Relaxed structures: I41/amd YSi2(103) on P63/mmc Tm(0001)

4 cells of YSi2(103) on 13 of Tm(0001), with [31-1] along [5-4-10]; the film is strained by −1.8% and −2.9% in the plane and +3.0% along its normal. The learned potential PET-MAD placed the film on the substrate, for up to three pairs of terminations. DFT then relaxed up to 6 Å on each side of the interface, with the rest of the substrate held and the rest of the film rigid, and the same atoms of each slab alone.

The interface (64 Si, 65 Tm and 32 Y atoms), relaxed in r2SCAN+rVV10:
161
Lattice="-1.7739 9.2176 0 -14.1915 -6.1451 0 0 0 38.4" pbc="T T F"
Tm -12.417 -5.134 6.643
Tm -14.191 -2.062 6.643
Tm -10.643 -2.062 6.643
Tm -7.095 -2.062 6.643
Tm -12.417 1.011 6.643
Tm -8.869 1.011 6.643
Tm -5.321 1.011 6.643
Tm -1.773 1.011 6.643
Tm -10.643 4.083 6.643
Tm -7.095 4.083 6.643
Tm -3.547 4.083 6.643
Tm -5.321 7.156 6.643
Tm -1.773 7.156 6.643
Tm -14.191 -4.099 9.429
Tm -10.643 -4.099 9.429
Tm -12.417 -1.027 9.429
Tm -8.869 -1.027 9.429
Tm -5.321 -1.027 9.429
Tm -14.191 2.046 9.429
Tm -10.643 2.046 9.429
Tm -7.095 2.046 9.429
Tm -3.547 2.046 9.429
Tm -8.869 5.118 9.429
Tm -5.321 5.118 9.429
Tm -1.773 5.118 9.429
Tm -3.547 8.191 9.429
Tm -12.418 -5.121 12.328
Tm -14.192 -2.048 12.328
Tm -10.644 -2.048 12.328
Tm -7.096 -2.048 12.328
Tm -12.418 1.024 12.328
Tm -8.87 1.024 12.328
Tm -5.322 1.024 12.328
Tm -1.774 1.024 12.328
Tm -10.644 4.097 12.328
Tm -7.096 4.097 12.328
Tm -3.548 4.097 12.328
Tm -5.322 7.169 12.328
Tm -1.774 7.169 12.328
Tm -14.075 2.069 14.94
Tm -3.391 2.066 15.009
Tm -7.024 2.22 15.019
Tm -1.849 5.095 15.002
Tm -3.67 8.163 15.037
Tm -14.114 -4.274 15.096
Tm -12.512 -1.086 15.073
Tm -8.885 -1.049 15.052
Tm -5.478 -0.83 15.127
Tm -10.593 1.969 15.141
Tm -10.546 -4.132 15.15
Tm -8.823 5.13 15.266
Tm -5.346 5.182 15.344
Tm -1.528 7.295 17.417
Tm -8.415 0.987 17.725
Tm -14.578 -2.264 17.754
Tm -10.743 -1.886 17.839
Tm -12.576 0.946 17.78
Tm -1.616 0.675 17.947
Tm -4.822 2.018 17.867
Tm -12.291 -5.027 17.977
Tm -4.259 -1.432 18.1
Tm -7.535 -2.275 18.247
Tm -10.667 3.745 18.238
Tm -7.144 4.404 18.454
Tm -3.702 5.332 18.527
Si -2.352 2.814 19.582
Si -5.947 0.292 19.707
Si -12.698 -2.249 19.849
Si -9.193 -0.714 19.915
Si -14.414 1.721 19.872
Si -2.609 7.931 20.025
Si -12.808 3.334 20.347
Si -9.339 4.932 20.377
Si -5.864 6.265 20.458
Y -1.092 5.219 20.848
Y -11.713 0.478 20.939
Y -8.223 1.964 20.905
Y -4.739 3.452 21.035
Y -13.819 -4.728 21.315
Y -10.203 -3.173 21.402
Y -3.184 -0.139 21.432
Si -10.741 3.288 21.437
Si -7.283 4.684 21.533
Si -3.738 6.292 21.483
Y -6.65 -1.776 21.633
Si -2.161 2.688 21.994
Si -5.78 1.003 22.051
Si -12.868 -1.906 22.174
Si -9.277 -0.419 22.233
Si -13.749 0.186 22.986
Si -10.15 1.611 23.046
Si -3.031 4.635 23.032
Si -6.618 3.004 23.073
Si -12.201 -3.6 23.638
Si -1.555 1.057 23.592
Si -5.084 -0.481 23.745
Si -8.659 -2.062 23.77
Y -12.737 2.828 23.835
Y -9.225 4.354 23.837
Y -5.674 5.881 23.829
Y -2.15 7.398 23.879
Si -13.608 -5.242 24.485
Y -14.771 -2.388 24.549
Si -10.091 -3.667 24.58
Si -6.5 -2.107 24.604
Y -11.254 -0.843 24.57
Si -2.931 -0.567 24.562
Y -7.697 0.676 24.593
Y -4.134 2.211 24.585
Si -13.862 0.393 25.323
Si -10.314 1.929 25.323
Si -6.766 3.466 25.323
Si -3.218 5.002 25.323
Si -14.699 2.389 26.141
Si -11.151 3.925 26.141
Si -7.603 5.461 26.141
Si -4.055 6.998 26.141
Y -11.997 -4.062 26.849
Y -8.449 -2.526 26.849
Si -13.188 -1.233 26.843
Y -4.902 -0.989 26.849
Si -9.64 0.304 26.843
Y -1.354 0.547 26.849
Si -6.092 1.84 26.843
Si -2.544 3.376 26.843
Si -14.597 -2.856 27.671
Si -11.049 -1.32 27.671
Si -7.501 0.217 27.671
Y -12.234 1.5 27.66
Si -3.953 1.753 27.671
Y -8.686 3.037 27.66
Y -5.138 4.573 27.66
Y -1.59 6.109 27.66
Si -14.862 2.743 28.417
Si -11.314 4.279 28.417
Si -7.767 5.816 28.417
Si -4.219 7.352 28.417
Si -13.94 -4.435 29.234
Si -10.392 -2.898 29.234
Si -6.844 -1.362 29.234
Si -3.296 0.174 29.234
Y -13.013 -1.662 29.986
Y -9.465 -0.126 29.986
Si -14.194 1.181 30.041
Y -5.917 1.41 29.986
Si -10.646 2.717 30.041
Y -2.369 2.946 29.986
Si -7.099 4.254 30.041
Si -3.551 5.79 30.041
Y -13.283 3.986 30.656
Y -9.735 5.522 30.656
Y -6.187 7.059 30.656
Y -2.639 8.595 30.656
Si -12.062 1.109 30.973
Si -8.514 2.645 30.973
Si -4.966 4.181 30.973
Si -1.419 5.717 30.973
Si -14.097 -4.093 31.495
Si -10.549 -2.557 31.495
Si -7.001 -1.02 31.495
Si -3.453 0.516 31.495

The strained slab of I41/amd YSi2(103) alone (64 Si and 32 Y atoms), relaxed in r2SCAN+rVV10:
96
Lattice="-1.7739 9.2176 0 -14.1915 -6.1451 0 0 0 25.6" pbc="T T F"
Si -12.69 -2.304 7.059
Si -9.142 -0.768 7.059
Si -5.595 0.769 7.059
Si -2.047 2.305 7.059
Si -12.976 3.291 7.562
Si -9.428 4.827 7.562
Si -5.88 6.363 7.562
Si -2.332 7.9 7.562
Y -11.729 0.357 7.931
Y -8.181 1.893 7.931
Y -4.634 3.429 7.931
Y -1.086 4.965 7.931
Si -14.359 1.615 8.396
Si -10.811 3.152 8.396
Si -7.263 4.688 8.396
Si -3.716 6.224 8.396
Y -13.774 -4.731 8.574
Y -10.226 -3.195 8.574
Y -6.678 -1.658 8.574
Y -3.13 -0.122 8.574
Si -12.848 -1.947 9.306
Si -9.3 -0.411 9.306
Si -5.752 1.125 9.306
Si -2.204 2.662 9.306
Si -13.712 0.105 10.105
Si -10.164 1.641 10.105
Si -6.616 3.177 10.105
Si -3.068 4.713 10.105
Si -12.183 -3.538 10.854
Si -8.635 -2.002 10.854
Si -5.087 -0.466 10.854
Si -1.539 1.07 10.854
Y -12.774 2.836 10.867
Y -9.227 4.372 10.867
Y -5.679 5.908 10.867
Y -2.131 7.444 10.867
Si -13.58 -5.189 11.644
Si -10.033 -3.653 11.644
Si -6.485 -2.116 11.644
Si -2.937 -0.58 11.644
Y -14.778 -2.356 11.694
Y -11.23 -0.819 11.694
Y -7.683 0.717 11.694
Y -4.135 2.253 11.694
Si -13.853 0.418 12.402
Si -10.305 1.954 12.402
Si -6.758 3.491 12.402
Si -3.21 5.027 12.402
Si -14.691 2.414 13.22
Si -11.143 3.95 13.22
Si -7.595 5.486 13.22
Si -4.047 7.022 13.22
Y -11.989 -4.037 13.928
Y -8.441 -2.501 13.928
Si -13.179 -1.208 13.921
Y -4.893 -0.965 13.928
Si -9.632 0.328 13.921
Y -1.345 0.572 13.928
Si -6.084 1.865 13.921
Si -2.536 3.401 13.921
Si -14.588 -2.831 14.75
Si -11.04 -1.295 14.75
Si -7.492 0.241 14.75
Y -12.226 1.525 14.739
Si -3.944 1.778 14.75
Y -8.678 3.062 14.739
Y -5.13 4.598 14.739
Y -1.582 6.134 14.739
Si -14.854 2.768 15.496
Si -11.306 4.304 15.496
Si -7.758 5.84 15.496
Si -4.21 7.377 15.496
Si -13.931 -4.41 16.313
Si -10.384 -2.873 16.313
Si -6.836 -1.337 16.313
Si -3.288 0.199 16.313
Y -13.005 -1.637 17.065
Y -9.457 -0.101 17.065
Si -14.186 1.206 17.119
Y -5.909 1.435 17.065
Si -10.638 2.742 17.119
Y -2.361 2.971 17.065
Si -7.09 4.279 17.119
Si -3.542 5.815 17.119
Y -13.274 4.011 17.735
Y -9.726 5.547 17.735
Y -6.178 7.084 17.735
Y -2.631 8.62 17.735
Si -12.054 1.133 18.051
Si -8.506 2.67 18.051
Si -4.958 4.206 18.051
Si -1.41 5.742 18.051
Si -14.088 -4.068 18.574
Si -10.54 -2.532 18.574
Si -6.992 -0.995 18.574
Si -3.445 0.541 18.574
